Relaxed structures: I41/amd Sn(101) on P63/mmc Hf2S(0001)

2 cells of Sn(101) on 4 of Hf2S(0001), with [010] along [1-100]; the film is strained by +1.2% and −0.1% in the plane and −0.4% along its normal. The learned potential PET-MAD placed the film on the substrate, for up to three pairs of terminations. DFT then relaxed up to 6 Å on each side of the interface, with the rest of the substrate held and the rest of the film rigid, and the same atoms of each slab alone.

The interface (Hf16S8Sn20), relaxed in r2SCAN+rVV10:
44
Lattice="0 5.8296 0 -6.7315 0 0 0 0 38.4" pbc="T T F"
S -5.051 2.911 7.378
S -1.685 2.911 7.378
S -3.368 5.826 7.378
S -0.002 5.826 7.378
Hf -6.731 1.941 8.912
Hf -3.365 1.941 8.912
Hf -5.048 4.855 8.912
Hf -1.682 4.855 8.912
Hf -5.049 0.971 11.322
Hf -1.683 0.971 11.322
Hf -3.366 3.886 11.322
Hf 0 3.886 11.322
S -5.051 2.913 13.078
S -1.686 2.913 13.076
S -6.729 5.827 13.077
S -3.365 5.829 13.077
Hf -5.045 0.971 14.835
Hf -1.677 0.97 14.831
Hf -3.372 3.888 14.833
Hf -0.009 3.884 14.832
Hf -6.727 1.94 17.198
Hf -3.34 1.938 17.19
Hf -5.074 4.853 17.192
Hf -1.702 4.854 17.197
Sn -3.505 0 19.576
Sn -0.141 0.006 19.627
Sn -4.908 2.912 19.578
Sn -1.569 2.924 19.619
Sn -2.679 0.064 22.357
Sn -5.406 2.946 22.458
Sn -2.385 2.981 22.461
Sn -6.368 0.032 22.566
Sn -4.137 0.056 24.944
Sn -0.771 2.97 24.944
Sn -1.179 0.055 25.652
Sn -4.545 2.97 25.652
Sn -5.684 0.055 27.789
Sn -2.319 2.97 27.789
Sn -2.708 0.056 28.412
Sn -6.074 2.97 28.412
Sn -0.446 0.05 30.477
Sn -3.812 2.965 30.477
Sn -4.283 0.052 31.021
Sn -0.917 2.966 31.021

The strained slab of I41/amd Sn(101) alone (Sn20), relaxed in r2SCAN+rVV10:
20
Lattice="0 5.8296 0 -6.7315 0 0 0 0 25.6" pbc="T T F"
Sn -0.898 0.046 7.247
Sn -4.264 2.96 7.246
Sn -4.721 0.045 7.585
Sn -1.356 2.961 7.585
Sn -2.642 0.042 9.738
Sn -6.008 2.958 9.738
Sn -6.338 0.043 10.254
Sn -2.973 2.957 10.253
Sn -4.167 0.035 12.435
Sn -0.801 2.95 12.435
Sn -1.209 0.035 13.144
Sn -4.575 2.95 13.144
Sn -5.714 0.035 15.28
Sn -2.348 2.95 15.28
Sn -2.738 0.035 15.903
Sn -6.104 2.95 15.903
Sn -0.476 0.03 17.968
Sn -3.841 2.944 17.968
Sn -4.313 0.031 18.512
Sn -0.947 2.946 18.512
